Relaxed surfaces of LaSbBa4Se4 (I4/m)

Miller indices refer to the conventional cell with roughly a = 10.5 Å, c = 6.6 Å. A slab's termination, or an adsorbate's site, needn't be the most stable one. Unless it was free, the lattice is the bulk crystal's, which may come from another functional.

A (310) slab (16 Ba, 4 La, 4 Sb and 16 Se atoms), relaxed in r2SCAN:
40
Lattice="6.5978 0 0 3.2989 16.6373 0 0 0 26.1316" pbc="T T F"
Sb 3.299 3.341 7.929
Se 6.598 0.224 8.123
Se 6.598 6.512 8.13
Ba 3.299 6.702 8.134
Se 3.299 10.006 8.057
Ba 6.598 9.977 8.148
Ba 3.299 13.332 8.064
Ba 6.598 16.607 8.13
La 6.598 3.335 8.266
Se 6.598 13.277 8.32
Se 6.598 3.344 11.252
Ba 6.598 0.047 11.391
Ba 3.299 3.333 11.405
Ba 6.598 6.698 11.366
Ba 3.299 9.934 11.396
Se 6.598 10.156 11.36
Sb 3.299 13.322 11.39
La 6.598 13.315 11.396
Se 6.598 16.478 11.426
Se 3.299 6.649 11.568
Se 6.598 13.316 14.563
Ba 6.598 3.281 14.741
Se 3.299 3.487 14.706
Sb 6.598 6.643 14.741
La 3.299 6.65 14.736
Ba 6.598 10.03 14.735
Ba 6.598 16.632 14.726
Se 3.299 9.809 14.771
Ba 3.299 13.267 14.766
Se 3.299 16.621 14.88
Se 3.299 6.688 17.812
La 3.299 16.63 17.866
Se 6.598 3.104 18.008
Ba 3.299 3.358 18.002
Ba 3.299 9.988 17.983
Ba 6.598 13.263 17.998
Se 3.299 13.453 18.001
Ba 6.598 6.632 18.067
Se 6.598 9.959 18.075
Sb 6.598 16.624 18.202

A (001) slab (16 Ba, 4 La, 4 Sb and 16 Se atoms), relaxed in r2SCAN:
40
Lattice="10.5224 0 0 0 10.5224 0 0 0 25.6967" pbc="T T F"
Se 7.599 0.98 7.938
Ba 4.173 2.053 7.902
Se 0.98 2.923 7.938
Ba 8.469 4.173 7.902
Sb 5.261 5.261 7.893
Ba 2.053 6.35 7.902
Se 9.542 7.599 7.938
Ba 6.35 8.469 7.902
Se 2.923 9.542 7.938
La 0 0 8.205
La 5.261 5.261 11.084
Ba 7.305 1.077 11.211
Se 4.253 2.249 11.155
Ba 1.077 3.218 11.211
Se 8.273 4.253 11.155
Se 2.249 6.269 11.155
Ba 9.446 7.305 11.211
Se 6.269 8.273 11.155
Ba 3.218 9.446 11.211
Sb 0 0 11.322
Sb 5.261 5.261 14.374
Se 7.511 1.008 14.542
Ba 4.184 2.043 14.486
Se 1.008 3.012 14.542
Ba 8.479 4.184 14.486
Ba 2.043 6.338 14.486
Se 9.515 7.511 14.542
Ba 6.338 8.479 14.486
Se 3.012 9.515 14.542
La 0 0 14.613
La 5.261 5.261 17.492
Sb 0 0 17.804
Ba 7.314 1.088 17.794
Se 4.281 2.338 17.758
Ba 1.088 3.208 17.794
Se 8.184 4.281 17.758
Se 2.338 6.241 17.758
Ba 9.434 7.314 17.794
Se 6.241 8.184 17.758
Ba 3.208 9.434 17.794

A (110) slab (8 Ba, 2 La, 2 Sb and 8 Se atoms), relaxed in r2SCAN:
20
Lattice="6.5978 0 0 3.2989 7.4404 0 0 0 29.2824" pbc="T T F"
Ba 6.598 1.782 8.051
Se 3.299 1.469 8.173
Ba 3.299 4.337 9.568
Se 6.598 4.585 9.571
Sb 6.598 0.028 10.833
La 6.598 7.417 10.796
Se 3.299 2.817 12.393
Ba 6.598 3.005 12.494
Se 6.598 6.046 13.723
Ba 3.299 5.963 13.914
Ba 3.299 1.477 15.368
Se 6.598 1.395 15.559
Ba 6.598 4.435 16.789
Se 3.299 4.623 16.889
Sb 6.598 7.413 18.449
La 6.598 0.024 18.486
Se 6.598 2.855 19.712
Ba 3.299 3.104 19.714
Se 3.299 5.972 21.109
Ba 6.598 5.658 21.232

A (100) slab (12 Ba, 3 La, 3 Sb and 12 Se atoms), relaxed in r2SCAN with the first 13 atoms held:
30
Lattice="6.5978 0 0 0 10.5224 0 0 0 30.5946" pbc="T T F"
Se 3.299 2.271 12.102
Ba 0 2.057 12.172
Ba 3.299 9.454 13.161
Se 0 9.524 13.375
Se 3.299 6.259 14.095
Ba 0 6.329 14.308
Ba 3.299 3.204 15.297
Se 0 2.991 15.367
La 0 0 16.365
Sb 3.299 0 16.365
Ba 3.299 7.318 17.433
Se 0 7.532 17.363
Ba 0 4.193 18.422
Ba 0 3.964 7.993
Se 3.299 4.092 8.215
Se 0 0.986 8.993
Ba 3.299 1.025 9.133
Se 3.299 8.318 10.115
Ba 0 8.528 10.192
Sb 0 5.285 11.03
La 3.299 5.296 10.978
Se 3.299 4.218 18.558
Se 0 0.999 19.432
Ba 3.299 0.948 19.668
Ba 0 8.393 20.485
Se 3.299 8.196 20.572
La 3.299 5.212 21.388
Sb 0 5.325 21.72
Se 3.299 2.46 22.509
Ba 0 2.217 22.578
